Relaxed point defects in NdZnPO (P4/nmm)

Each is one defect in a periodic cell, named by the atoms that it adds and removes. Nearby atoms may have rearranged, and its site needn't be the most stable one. Unless it was free, the lattice is the bulk crystal's, which may come from another functional.

Nd in place of one P atom (Nd17O16P15Zn16, charge +3, atomic moments summing to 0.5 μB), loosely relaxed in r2SCAN:
64
Lattice="-7.9615 -7.9615 0 7.9615 -7.9615 0 0 -7.9615 8.8582" pbc="T T T"
O -0.998 -14.928 0.018
O -2.942 -12.908 0.039
O 0.992 -12.923 0.016
O -1.025 -10.971 0.028
O 3.011 -10.974 0.038
O -4.951 -10.922 0.038
O 5.02 -8.986 0.04
O -4.98 -6.966 0.008
O -1.025 -2.963 0.028
O 0.992 -1.008 0.017
O -3.034 -8.985 0.052
O -3.034 -4.947 0.051
Nd 0.991 -10.902 1.145
Nd 0.991 -3.03 1.144
Nd 0.989 -14.927 1.248
Nd -2.984 -6.966 1.174
Nd 4.939 -6.966 1.152
Nd -2.987 -10.952 1.314
Nd 4.975 -10.942 1.314
Nd 0.94 -6.968 1.481
P -5.013 -12.971 2.901
P -0.949 -8.929 2.904
P 2.946 -8.921 2.9
P -0.952 -5.005 2.904
P -0.978 -16.902 2.958
P -0.981 -12.953 2.959
P 2.98 -12.98 2.964
P -4.985 -8.911 2.962
Zn 0.997 -16.822 4.411
Zn -4.975 -14.927 4.439
Zn -2.98 -12.996 4.361
Zn 0.998 -13.033 4.409
Zn 4.979 -12.996 4.371
Zn -6.959 -12.924 4.413
Zn -0.95 -10.957 4.374
Zn 2.948 -10.955 4.355
Zn -5.015 -10.933 4.353
Zn 7.01 -10.939 4.371
Zn 1.003 -8.97 4.417
Zn -2.982 -8.897 4.362
Zn 4.983 -8.895 4.353
Zn -0.989 -6.966 4.437
Zn -0.882 -14.926 4.538
Zn 2.88 -14.927 4.552
P -2.986 -10.948 5.769
P 4.976 -10.94 5.769
P 1.002 -18.848 5.861
P -3.001 -14.928 5.878
P 5.021 -14.93 5.882
P 1.003 -11.008 5.862
P 1.003 -6.965 5.879
Nd 1.006 -14.929 7.281
Nd 3.246 -17.154 7.578
Nd -1.259 -17.133 7.592
Nd -1.259 -12.723 7.591
Nd 3.246 -12.702 7.576
Nd -0.952 -20.94 7.661
Nd -5.021 -16.881 7.665
Nd -5.02 -12.975 7.665
Nd -0.952 -8.916 7.662
O 2.954 -14.928 8.534
O 0.991 -16.836 8.555
O -0.946 -14.929 8.619
O 0.991 -13.02 8.554

Nd in place of one P atom (Nd17O16P15Zn16, charge +1, atomic moments summing to 0.7 μB), loosely relaxed in r2SCAN:
64
Lattice="-7.9615 -7.9615 0 7.9615 -7.9615 0 0 -7.9615 8.8582" pbc="T T T"
O -0.99 -14.928 0.025
O -2.954 -12.921 0.038
O 0.989 -12.93 0.015
O -1.034 -10.979 0.041
O 2.99 -10.964 0.009
O -4.969 -10.938 0.025
O 5.009 -8.974 0.014
O -4.993 -6.97 0.004
O -3.044 -4.964 0.04
O -1.024 -2.97 0.002
O 0.99 -1.005 0.016
O -3.055 -8.987 0.069
Nd 0.977 -3.047 1.134
Nd 0.993 -10.898 1.151
Nd -3.003 -6.964 1.205
Nd 4.931 -6.977 1.161
Nd 0.992 -14.929 1.265
Nd -3.01 -10.97 1.306
Nd 4.959 -10.935 1.28
Nd 0.965 -6.974 1.336
P -1.035 -16.969 2.864
P -4.992 -12.954 2.921
P 3.042 -12.93 2.914
P -0.951 -8.935 2.918
P 2.95 -8.905 2.909
P -0.929 -5.011 2.904
P -0.955 -12.947 2.959
P -4.993 -8.875 3.004
Zn -2.958 -16.863 4.341
Zn 2.974 -10.95 4.345
Zn 0.935 -16.816 4.37
Zn -2.943 -12.999 4.361
Zn 1.084 -13.032 4.399
Zn 4.994 -13.003 4.359
Zn -6.946 -12.913 4.41
Zn -0.948 -10.959 4.382
Zn -5.008 -10.908 4.369
Zn 6.992 -10.94 4.352
Zn 1.01 -8.961 4.416
Zn -2.983 -8.873 4.38
Zn -0.928 -6.963 4.443
Zn -0.842 -14.974 4.537
Zn -4.965 -14.919 4.455
Zn 2.883 -14.848 4.736
P -2.983 -10.949 5.789
P 4.979 -10.943 5.788
P 0.983 -18.825 5.856
P -2.99 -14.941 5.866
P 5.125 -14.914 5.886
P 1.014 -10.992 5.857
P 1.036 -6.951 5.892
Nd 0.902 -14.958 7.08
Nd -1.24 -17.104 7.632
Nd 3.185 -17.08 7.568
Nd -1.225 -12.777 7.603
Nd 3.187 -12.788 7.565
Nd -0.97 -20.939 7.667
Nd -5.02 -16.899 7.665
Nd -5.02 -12.967 7.664
Nd -0.965 -8.918 7.661
O 0.969 -16.847 8.625
O 2.939 -14.931 8.595
O 0.978 -13.028 8.595
O -0.994 -14.94 8.708

Nd in place of one P atom (Nd17O16P15Zn16, charge -1, atomic moments summing to 0.7 μB), loosely relaxed in r2SCAN:
64
Lattice="-7.9615 -7.9615 0 7.9615 -7.9615 0 0 -7.9615 8.8582" pbc="T T T"
O -0.994 -14.921 0.048
O 0.995 -12.946 0.047
O 2.997 -10.956 0.001
O -6.971 -8.945 0.026
O -4.991 -6.958 0.042
O -3.025 -4.949 0.014
O -2.898 -12.872 0.086
O -4.929 -10.846 0.102
O 4.999 -8.939 0.056
O -1.008 -2.934 0.067
Nd 1.008 -10.89 1.162
Nd -2.958 -6.935 1.165
Nd 0.995 -6.935 1.225
Nd 4.957 -6.937 1.237
Nd 0.987 -14.933 1.318
Nd 4.956 -10.925 1.293
Nd -2.899 -10.848 1.309
Nd 0.995 -2.969 1.253
P 3.031 -12.888 2.83
P -1.059 -12.813 2.833
P -5.016 -12.987 2.931
P -4.908 -9.001 2.884
P 2.939 -8.964 2.944
P -0.941 -8.913 2.948
P -0.999 -5.027 2.938
P -0.963 -16.924 3.033
Zn 0.878 -13.225 4.275
Zn -2.947 -13.011 4.341
Zn 2.745 -15.054 4.398
Zn 4.898 -13 4.361
Zn -5.031 -10.95 4.365
Zn -0.951 -10.99 4.395
Zn 2.938 -11.039 4.377
Zn 7.018 -10.972 4.396
Zn 0.996 -9.059 4.441
Zn -3.01 -8.915 4.37
Zn 4.977 -8.913 4.378
Zn 2.904 -7 4.44
Zn 0.976 -5.115 4.407
Zn -1.063 -6.983 4.472
Zn -0.857 -15.042 4.812
Zn 0.983 -16.849 4.878
P 4.974 -10.952 5.826
P -2.974 -10.935 5.814
P 1.015 -19.149 5.878
P -3.155 -14.907 5.871
P 4.866 -14.911 5.872
P 1.033 -11.191 5.881
P 0.91 -7.116 5.909
Nd 1.155 -14.671 6.898
Nd -1.091 -17.007 7.539
Nd 3.142 -17.039 7.591
Nd -1.159 -12.739 7.606
Nd -0.94 -20.91 7.679
Nd -4.986 -16.853 7.682
Nd -5.011 -12.956 7.661
Nd 3.219 -12.672 7.732
Nd -0.984 -8.914 7.7
O 1.027 -16.796 8.616
O -0.906 -14.871 8.598
O 3.001 -14.863 8.737
O -0.959 -18.879 8.833
O -2.964 -16.869 8.847
O 1.022 -12.913 8.793

Nd in place of one P atom (Nd17O16P15Zn16, charge -3, atomic moments summing to 0.6 μB), loosely relaxed in r2SCAN:
64
Lattice="-7.9615 -7.9615 0 7.9615 -7.9615 0 0 -7.9615 8.8582" pbc="T T T"
O 0.986 -12.966 0.031
O -2.957 -12.936 0.002
O 2.979 -11.013 0.041
O -3.015 -8.961 0.004
O -6.965 -8.929 0.03
O -4.996 -6.971 0.034
O -0.991 -2.928 0.038
O -0.986 -14.929 0.05
Nd 0.966 -10.929 1.194
Nd -2.965 -6.951 1.16
Nd 4.918 -6.989 1.162
Nd 1.016 -3.005 1.195
Nd -2.987 -10.953 1.267
Nd 4.973 -10.951 1.282
Nd 0.972 -6.97 1.252
Nd 0.99 -14.928 1.356
P -1.123 -16.984 2.814
P 3.119 -12.874 2.813
P -1.015 -12.779 2.836
P -4.952 -9.094 2.83
P -4.972 -13.045 2.905
P -0.984 -8.85 2.913
P 2.9 -8.935 2.896
P -0.89 -4.988 2.892
Zn -0.845 -18.82 4.341
Zn 5.029 -12.949 4.294
Zn -4.978 -11.013 4.317
Zn 2.85 -11.032 4.334
Zn -0.99 -10.868 4.335
Zn 4.942 -8.95 4.313
Zn -3.116 -8.815 4.336
Zn -2.844 -13.068 4.356
Zn 0.978 -8.9 4.433
Zn 2.973 -6.997 4.449
Zn -0.97 -6.927 4.44
Zn 1.037 -5.032 4.43
Zn -0.661 -15.491 4.658
Zn 2.642 -14.331 4.663
Zn 1.62 -16.67 4.819
Zn 0.371 -13.157 4.826
P -3.032 -14.972 5.84
P 5.024 -14.878 5.826
P 4.98 -10.952 5.765
P -2.986 -10.945 5.783
P 1.04 -19.044 5.852
P 0.97 -10.811 5.861
P 0.993 -6.968 5.917
Nd 0.984 -14.924 6.97
Nd -0.954 -20.956 7.647
Nd -1.161 -17.093 7.575
Nd 3.125 -17.136 7.608
Nd -5.018 -16.877 7.648
Nd 3.155 -12.765 7.572
Nd -1.134 -12.728 7.609
Nd -5.029 -12.982 7.653
Nd -0.946 -8.911 7.655
O 2.958 -14.949 8.622
O 0.968 -16.901 8.706
O -0.962 -14.917 8.657
O 1.011 -12.96 8.699
O -1.009 -18.951 8.84
O -4.965 -18.871 8.848
O 5.008 -16.941 8.842
O -3.025 -12.937 8.844

Zn in place of one O atom (Nd16O15P16Zn17, charge +2), loosely relaxed in r2SCAN:
64
Lattice="-7.9615 -7.9615 0 7.9615 -7.9615 0 0 -7.9615 8.8582" pbc="T T T"
O -0.982 -14.925 0.005
O -2.992 -12.927 0.027
O -1.026 -10.913 0.016
O 2.955 -10.897 0.01
O 4.971 -8.963 0.027
O 0.979 -8.935 0.033
O 0.977 -4.992 0.034
O -1.025 -3.017 0.017
O 2.954 -3.034 0.007
O -1.033 -6.964 0.127
O 2.994 -6.964 0.054
Nd 1.032 -14.925 1.116
Nd 4.936 -10.99 1.186
Nd -3.026 -10.895 1.186
Nd 0.966 -10.928 1.225
Nd 4.996 -6.965 1.237
Nd 0.968 -2.998 1.227
Nd 1.019 -6.965 1.258
Nd -2.77 -6.961 1.684
P 2.996 -12.982 2.938
P -4.965 -8.908 2.937
P -1.005 -16.9 2.959
P -1.002 -12.954 2.955
P -4.985 -12.923 2.97
P -1.006 -8.967 3.012
P 2.974 -8.969 2.972
P -1.007 -4.962 3.014
Zn -1.023 -18.87 4.444
Zn 0.997 -16.877 4.39
Zn -0.954 -14.927 4.428
Zn 0.997 -12.983 4.393
Zn -6.96 -12.929 4.429
Zn -2.999 -12.908 4.405
Zn -1.023 -10.982 4.438
Zn 2.968 -10.987 4.393
Zn -4.988 -10.906 4.39
Zn 0.998 -8.962 4.432
Zn 4.957 -8.982 4.41
Zn 2.951 -6.965 4.423
Zn 2.973 -14.928 4.482
Zn 4.956 -12.93 4.475
Zn -3.003 -8.962 4.471
Zn -0.96 -6.965 4.54
P -2.982 -14.925 5.843
P 0.964 -18.858 5.859
P 0.988 -14.929 5.923
P 4.971 -14.927 5.923
P 0.959 -10.997 5.858
P 4.946 -10.957 5.899
P -3.012 -10.934 5.898
P 1.013 -6.963 5.93
Nd -5.129 -17.217 7.449
Nd -5.12 -12.64 7.454
Nd -1.031 -20.886 7.674
Nd -0.998 -16.884 7.703
Nd 2.976 -16.858 7.683
Nd -1 -12.969 7.702
Nd 2.974 -12.997 7.68
Nd -1.03 -8.965 7.675
Zn -3.834 -14.932 8.065
O 1.019 -20.89 8.833
O -3.079 -16.794 8.815
O -3.077 -13.061 8.82
O 1.018 -8.959 8.835

Zn in place of one O atom (Nd16O15P16Zn17, charge +4), loosely relaxed in r2SCAN:
64
Lattice="-7.9615 -7.9615 0 7.9615 -7.9615 0 0 -7.9615 8.8582" pbc="T T T"
O 1.069 -13.043 0.014
O -1.033 -10.927 0.029
O 0.979 -8.973 0.018
O -6.892 -8.845 0.017
O 2.95 -6.967 0.031
O 0.979 -4.958 0.018
O -1.03 -3.003 0.029
O -1.046 -14.927 0.076
O -3.014 -12.917 0.053
O 4.948 -8.976 0.05
Nd 0.989 -10.969 1.239
Nd 4.914 -10.99 1.184
Nd -3.049 -10.905 1.19
Nd 0.957 -6.965 1.186
Nd 0.991 -2.959 1.236
Nd 4.903 -6.966 1.258
Nd 0.809 -14.925 1.359
Nd -2.861 -6.973 1.767
P -5.02 -12.896 2.94
P 2.943 -8.995 2.939
P -0.996 -16.935 2.961
P 2.999 -12.983 2.977
P -0.997 -12.92 2.963
P -4.965 -8.906 2.98
P -1.017 -8.947 3.014
P -1.02 -4.984 3.013
Zn 4.946 -9.046 4.344
Zn 2.846 -6.962 4.326
Zn 0.994 -16.9 4.428
Zn -0.951 -14.928 4.405
Zn 0.994 -12.95 4.428
Zn -3.016 -12.851 4.35
Zn 2.965 -10.975 4.426
Zn -4.996 -10.915 4.426
Zn 0.984 -8.962 4.426
Zn 0.98 -4.967 4.426
Zn -1.02 -18.9 4.453
Zn 2.968 -14.923 4.532
Zn 4.968 -12.926 4.52
Zn -1.019 -10.953 4.456
Zn -2.994 -8.96 4.517
Zn -0.979 -6.965 4.567
P -3.062 -14.932 5.651
P 0.969 -18.89 5.887
P 0.961 -14.925 5.928
P -3.003 -10.951 5.92
P 0.971 -10.961 5.888
P 4.959 -10.936 5.922
P 1.025 -6.962 5.946
P 4.972 -14.925 5.963
Nd -5.118 -17.135 7.463
Nd -5.116 -12.716 7.461
Nd -0.879 -17.014 7.619
Nd -0.882 -12.838 7.619
Nd -1.037 -20.927 7.714
Nd 2.994 -16.881 7.669
Nd 2.995 -12.974 7.671
Nd -1.034 -8.927 7.714
Zn -2.921 -14.925 7.835
O 2.96 -18.913 8.836
O -3.24 -16.597 8.828
O -1.094 -14.928 8.788
O -3.233 -13.252 8.825
O 2.963 -10.941 8.835

Zn in place of one O atom (Nd16O15P16Zn17, charge +3, atomic moments summing to 0.5 μB), loosely relaxed in r2SCAN:
64
Lattice="-7.9615 -7.9615 0 7.9615 -7.9615 0 0 -7.9615 8.8582" pbc="T T T"
O 1.028 -12.997 0.019
O -3.014 -12.923 0.036
O -1.02 -10.94 0.023
O 0.964 -8.958 0.021
O 4.948 -8.968 0.037
O -6.933 -8.893 0.02
O 2.952 -6.965 0.035
O 0.964 -4.972 0.021
O -1.019 -2.99 0.024
O -1.031 -14.926 0.055
Nd 0.98 -10.955 1.24
Nd 4.926 -10.993 1.18
Nd -3.037 -10.899 1.18
Nd 0.948 -6.964 1.189
Nd 4.924 -6.965 1.247
Nd 0.981 -2.974 1.24
Nd 0.89 -14.926 1.28
Nd -2.869 -6.964 1.755
P -5.014 -12.912 2.947
P 2.944 -8.981 2.945
P -0.995 -16.932 2.955
P 2.993 -12.978 2.968
P -0.994 -12.923 2.957
P -4.969 -8.911 2.967
P -1.023 -8.949 3.007
P -1.024 -4.981 3.007
Zn 0.992 -16.906 4.426
Zn -0.94 -14.929 4.391
Zn -3.01 -12.86 4.356
Zn 0.991 -12.946 4.429
Zn 2.965 -10.964 4.424
Zn -4.996 -10.928 4.423
Zn 0.985 -8.957 4.429
Zn 4.948 -9.031 4.351
Zn 2.879 -6.966 4.364
Zn 0.985 -4.975 4.428
Zn -1.016 -18.896 4.456
Zn 2.961 -14.925 4.521
Zn 4.959 -12.921 4.507
Zn -1.014 -10.957 4.455
Zn -3.004 -8.969 4.503
Zn -0.979 -6.964 4.546
P -3.015 -14.927 5.684
P 0.975 -18.897 5.887
P 0.964 -14.926 5.926
P 4.966 -14.926 5.945
P 0.974 -10.955 5.889
P -3.007 -10.95 5.913
P 4.954 -10.938 5.913
P 1.007 -6.965 5.94
Nd -5.105 -17.086 7.519
Nd -5.105 -12.766 7.518
Nd -0.923 -16.997 7.634
Nd -0.923 -12.857 7.635
Nd -1.035 -20.921 7.698
Nd 2.978 -16.888 7.677
Nd 2.978 -12.966 7.677
Nd -1.034 -8.933 7.699
Zn -3.089 -14.926 7.908
O -3.105 -16.757 8.799
O -1.141 -14.927 8.819
O -3.105 -13.096 8.8
O 2.949 -18.904 8.854
O 2.95 -10.949 8.853

Zn in place of one P atom (Nd16O16P15Zn17, charge -3), loosely relaxed in r2SCAN:
64
Lattice="-7.9615 -7.9615 0 7.9615 -7.9615 0 0 -7.9615 8.8582" pbc="T T T"
O -0.975 -14.928 0.021
O 0.995 -12.957 0.016
O -6.966 -8.937 0.016
O -4.992 -6.966 0.016
O -1.022 -6.967 0.046
O 0.995 -8.981 0.054
O 3.006 -6.968 0.058
O 0.993 -4.954 0.052
Nd 0.994 -10.969 1.217
Nd -2.993 -10.948 1.157
Nd 4.971 -10.945 1.16
Nd -3.008 -6.967 1.22
Nd 0.991 -6.967 1.191
Nd 4.992 -6.968 1.215
Nd 0.993 -2.964 1.215
Nd 0.996 -14.929 1.292
P -1.042 -16.988 2.888
P -1.038 -12.866 2.89
P 3.047 -12.863 2.876
P -4.914 -9.034 2.876
P -4.984 -12.958 2.962
P -0.982 -8.942 2.957
P 2.976 -8.937 2.961
P -0.98 -4.994 2.957
Zn -0.979 -18.896 4.411
Zn -2.957 -16.9 4.381
Zn -2.954 -12.956 4.383
Zn 4.952 -12.951 4.383
Zn -0.98 -10.956 4.413
Zn 2.965 -10.961 4.407
Zn -4.995 -10.932 4.41
Zn -3.011 -8.941 4.383
Zn 0.996 -8.935 4.421
Zn -0.987 -6.967 4.45
Zn 0.996 -4.994 4.423
Zn 1.006 -16.791 4.516
Zn -5 -14.928 4.459
Zn 0.996 -13.049 4.535
Zn -0.867 -14.923 4.571
Zn 2.854 -14.914 4.551
P 0.995 -18.975 5.877
P -3.038 -14.929 5.864
P 5.014 -14.928 5.858
P -2.985 -10.945 5.87
P 0.995 -10.872 5.879
P 4.975 -10.948 5.868
P 0.984 -6.964 5.916
Zn 0.998 -14.93 6.105
Nd -0.95 -16.882 7.625
Nd 2.947 -16.88 7.624
Nd -0.951 -12.977 7.622
Nd 2.946 -12.979 7.625
Nd -0.988 -20.905 7.653
Nd -4.978 -16.914 7.655
Nd -4.979 -12.943 7.652
Nd -0.987 -8.951 7.655
O -0.979 -18.909 8.825
O 2.975 -18.907 8.82
O -2.983 -16.905 8.822
O 4.975 -16.904 8.822
O -2.983 -12.95 8.822
O 4.974 -12.954 8.823
O -0.98 -10.95 8.823
O 2.973 -10.952 8.818

Zn in place of one P atom (Nd16O16P15Zn17, charge -2, atomic moments summing to 0.5 μB), relaxed in r2SCAN:
64
Lattice="-7.9615 -7.9615 0 7.9615 -7.9615 0 0 -7.9615 8.8582" pbc="T T T"
O -0.981 -14.93 0.024
O 0.996 -12.953 0.021
O 0.992 -8.967 0.012
O -6.965 -8.946 0.011
O -4.985 -6.967 0.016
O 2.995 -6.963 0.007
Nd 0.99 -10.956 1.204
Nd -2.981 -10.949 1.182
Nd 4.969 -10.94 1.173
Nd -2.99 -6.955 1.205
Nd 0.991 -6.963 1.18
Nd 4.979 -6.959 1.206
Nd 0.988 -2.983 1.197
Nd 0.995 -14.93 1.267
P -4.982 -12.932 2.948
P -1.044 -12.858 2.881
P 3.047 -12.866 2.887
P 2.972 -8.925 2.948
P -0.98 -4.976 2.945
P -1.004 -16.94 2.955
P -4.998 -8.928 3.004
P -0.991 -8.928 2.951
Zn -2.957 -12.951 4.379
Zn 4.971 -12.944 4.388
Zn -0.985 -10.953 4.404
Zn 2.964 -10.954 4.399
Zn 6.973 -10.953 4.428
Zn -4.988 -10.945 4.428
Zn 0.995 -8.955 4.425
Zn -2.994 -8.929 4.408
Zn 4.985 -8.935 4.393
Zn -0.973 -6.964 4.443
Zn 2.969 -6.964 4.444
Zn 1 -5.029 4.403
Zn 0.985 -13.052 4.482
Zn 0.962 -16.934 4.59
Zn -0.923 -14.914 4.581
Zn 2.94 -14.858 4.587
P 0.991 -19.048 5.899
P -3.049 -14.917 5.873
P 5.06 -14.911 5.884
P -2.984 -10.941 5.871
P 0.993 -10.923 5.868
P 4.964 -10.94 5.871
P 0.998 -6.996 5.906
Zn 1.013 -14.977 6.017
Nd -0.978 -16.911 7.621
Nd 2.972 -16.908 7.622
Nd -0.986 -12.948 7.607
Nd 2.983 -12.948 7.615
Nd -0.981 -20.912 7.651
Nd -4.977 -16.911 7.657
Nd -4.984 -12.946 7.652
Nd -0.986 -8.945 7.654
O -0.992 -18.91 8.83
O 2.98 -18.91 8.83
O -2.99 -16.907 8.849
O 4.98 -16.903 8.834
O -2.982 -12.94 8.826
O 0.993 -12.93 8.846
O 4.975 -12.939 8.829
O -0.986 -10.947 8.829
O 2.978 -10.943 8.842
O -1.005 -14.925 8.85

Zn in place of one Nd atom (Nd15O16P16Zn17, charge -1), loosely relaxed in r2SCAN:
64
Lattice="-7.9615 -7.9615 0 7.9615 -7.9615 0 0 -7.9615 8.8582" pbc="T T T"
O -2.982 -12.934 0.02
O -4.971 -10.946 0.024
O -0.993 -10.945 0.02
O 2.991 -10.945 0.024
O -2.982 -8.954 0.02
O 4.979 -8.956 0.019
O -2.982 -4.974 0.021
O -0.992 -2.985 0.021
O 0.998 -8.966 0.057
O -1.002 -6.965 0.059
O 3 -6.965 0.06
O 0.997 -4.964 0.057
Zn 0.998 -14.927 0.275
Nd 0.996 -11.032 1.209
Nd -2.985 -10.945 1.232
Nd 4.977 -10.945 1.232
Nd -3.072 -6.965 1.212
Nd 5.064 -6.964 1.211
Nd 0.996 -2.897 1.209
Nd 0.998 -6.965 1.251
P -1.019 -16.936 2.985
P -4.965 -12.926 2.993
P -1.019 -12.915 2.983
P 3.017 -12.91 2.981
P -4.946 -8.979 2.983
P -0.999 -8.962 2.997
P 2.994 -8.964 2.993
P -1 -4.967 2.996
Zn -2.974 -16.93 4.443
Zn 0.999 -16.895 4.376
Zn -4.962 -14.926 4.442
Zn -0.984 -14.924 4.409
Zn 2.968 -14.924 4.397
Zn 1 -12.954 4.371
Zn -6.961 -12.921 4.425
Zn -2.971 -12.923 4.444
Zn 4.967 -12.92 4.444
Zn -2.993 -8.971 4.443
Zn 0.999 -8.968 4.428
Zn -1.015 -18.89 4.463
Zn -1.013 -10.962 4.463
Zn 3.001 -10.96 4.463
Zn -4.958 -10.929 4.464
Zn -1.013 -6.964 4.45
P 0.994 -18.89 5.904
P -2.974 -14.927 5.909
P 0.995 -14.922 5.892
P 4.955 -14.926 5.907
P 0.994 -10.962 5.904
P 0.997 -6.962 5.893
P -2.987 -10.947 5.96
P 4.973 -10.943 5.961
Nd -1.02 -20.866 7.632
Nd -4.939 -16.948 7.633
Nd -4.938 -12.904 7.633
Nd -1.02 -8.987 7.632
Nd -0.978 -16.905 7.697
Nd 2.98 -16.906 7.698
Nd -0.979 -12.947 7.696
Nd 2.981 -12.947 7.699
O 0.999 -20.906 8.785
O -4.985 -14.926 8.791
O 6.979 -14.926 8.786
O 0.999 -8.946 8.785

One O vacancy (Nd32O31P32Zn32, charge +2), relaxed in r2SCAN:
127
Lattice="7.9615 7.9615 -8.8582 7.9615 -7.9615 -8.8582 -7.9615 7.9615 -8.8582" pbc="T T T"
P 6.96 6.97 -23.6
Zn 6.981 4.962 -22.158
Zn 4.967 6.975 -22.132
Zn 6.964 8.956 -22.117
Zn 4.967 10.939 -22.132
P 4.974 4.979 -20.69
P 8.958 4.984 -20.685
P 4.971 8.957 -20.671
Nd 2.986 3.151 -19.111
Nd 6.937 2.95 -18.917
Nd 10.948 2.987 -18.934
Nd 2.986 6.999 -18.921
Nd 6.948 6.953 -18.905
Nd 2.986 10.915 -18.921
O 2.986 4.976 -17.763
O 6.966 0.995 -17.67
O 10.947 0.995 -17.729
O 1.154 2.828 -17.714
O 4.817 2.828 -17.714
O 8.942 2.974 -17.738
O 6.909 4.918 -17.716
O 10.947 4.963 -17.711
O 8.938 6.947 -17.715
O 1.006 6.951 -17.691
O 4.966 6.951 -17.691
O 2.986 8.957 -17.704
O 6.954 8.957 -17.722
O 1.006 10.963 -17.691
Nd 8.99 0.995 -16.509
Nd 12.905 0.995 -16.509
Nd 1.03 4.946 -16.513
Nd 4.942 4.945 -16.514
Nd 8.945 4.956 -16.526
Nd 0.993 8.957 -16.497
Nd 4.978 8.957 -16.496
Nd 1.03 12.967 -16.513
Nd 0.832 0.995 -16.317
Nd 5.141 0.995 -16.318
P 2.985 -0.951 -14.774
P 10.947 -0.991 -14.757
P 2.985 2.941 -14.774
P 10.947 2.979 -14.757
P 2.985 6.956 -14.752
P 2.986 10.956 -14.752
P 6.972 -0.992 -14.742
P -1.002 2.981 -14.742
P 6.973 2.98 -14.742
P -1.002 6.969 -14.748
P 6.973 6.969 -14.748
P -1.002 10.943 -14.748
Zn 2.986 -2.982 -13.307
Zn 6.952 -3 -13.3
Zn 10.947 -2.985 -13.335
Zn 0.998 -0.992 -13.257
Zn 4.972 -0.992 -13.257
Zn 8.966 -0.986 -13.274
Zn 2.985 0.996 -13.256
Zn 6.969 0.995 -13.258
Zn 10.947 0.995 -13.297
Zn 0.998 2.984 -13.256
Zn 4.972 2.984 -13.257
Zn 8.966 2.977 -13.274
Zn -0.981 4.989 -13.3
Zn 2.985 4.972 -13.307
Zn 6.953 4.989 -13.3
Zn -2.987 6.972 -13.297
Zn 0.995 6.967 -13.274
Zn 4.976 6.967 -13.274
Zn -0.996 8.956 -13.288
Zn 2.986 8.956 -13.295
Zn -2.987 10.942 -13.296
Zn 0.995 10.947 -13.273
P 4.975 -2.978 -11.827
P 8.959 -2.982 -11.832
P 0.993 0.996 -11.805
P 4.978 0.996 -11.805
P 8.962 0.996 -11.812
P -2.987 4.974 -11.832
P 0.996 4.971 -11.826
P 4.976 4.97 -11.827
P 8.959 4.974 -11.832
P -3.024 8.957 -11.801
P 0.986 8.958 -11.818
P 4.987 8.958 -11.818
Nd -4.976 6.801 -10.252
Nd 6.996 -5.012 -10.059
Nd 2.986 -1.005 -10.05
Nd 2.986 2.995 -10.05
Nd -1.025 7.002 -10.059
Nd 2.986 6.965 -10.076
Nd 6.997 7.002 -10.059
Nd 6.985 -1.008 -10.047
Nd -1.014 2.999 -10.047
Nd 6.985 2.999 -10.047
O 4.991 -4.987 -8.879
O 7.024 -3.043 -8.858
O 4.996 -1.015 -8.857
O 2.986 0.995 -8.859
O 6.979 0.995 -8.865
O 0.976 3.006 -8.857
O 4.996 3.006 -8.857
O -4.976 4.976 -8.904
O -1.052 5.033 -8.857
O 2.986 4.989 -8.853
O 7.024 5.033 -8.857
O 0.981 6.977 -8.879
O 4.991 6.977 -8.879
O -6.808 7.124 -8.855
O -3.144 7.124 -8.855
O 6.968 -6.966 -8.812
O -2.996 3.001 -8.833
Nd 4.988 -3.005 -7.668
Nd 0.987 0.995 -7.666
Nd 4.985 0.995 -7.666
Nd -3.02 5.006 -7.655
Nd 0.984 4.995 -7.668
Nd 4.988 4.995 -7.668
P 2.986 -0.998 -5.911
P -0.989 2.982 -5.89
P 2.986 2.986 -5.911
Zn 2.986 -2.987 -4.477
Zn 2.986 0.994 -4.477
Zn 0.997 -0.99 -4.438
Zn -0.994 0.995 -4.43
Zn -2.985 2.986 -4.415
Zn 0.997 2.98 -4.438
P 1.035 0.996 -2.943
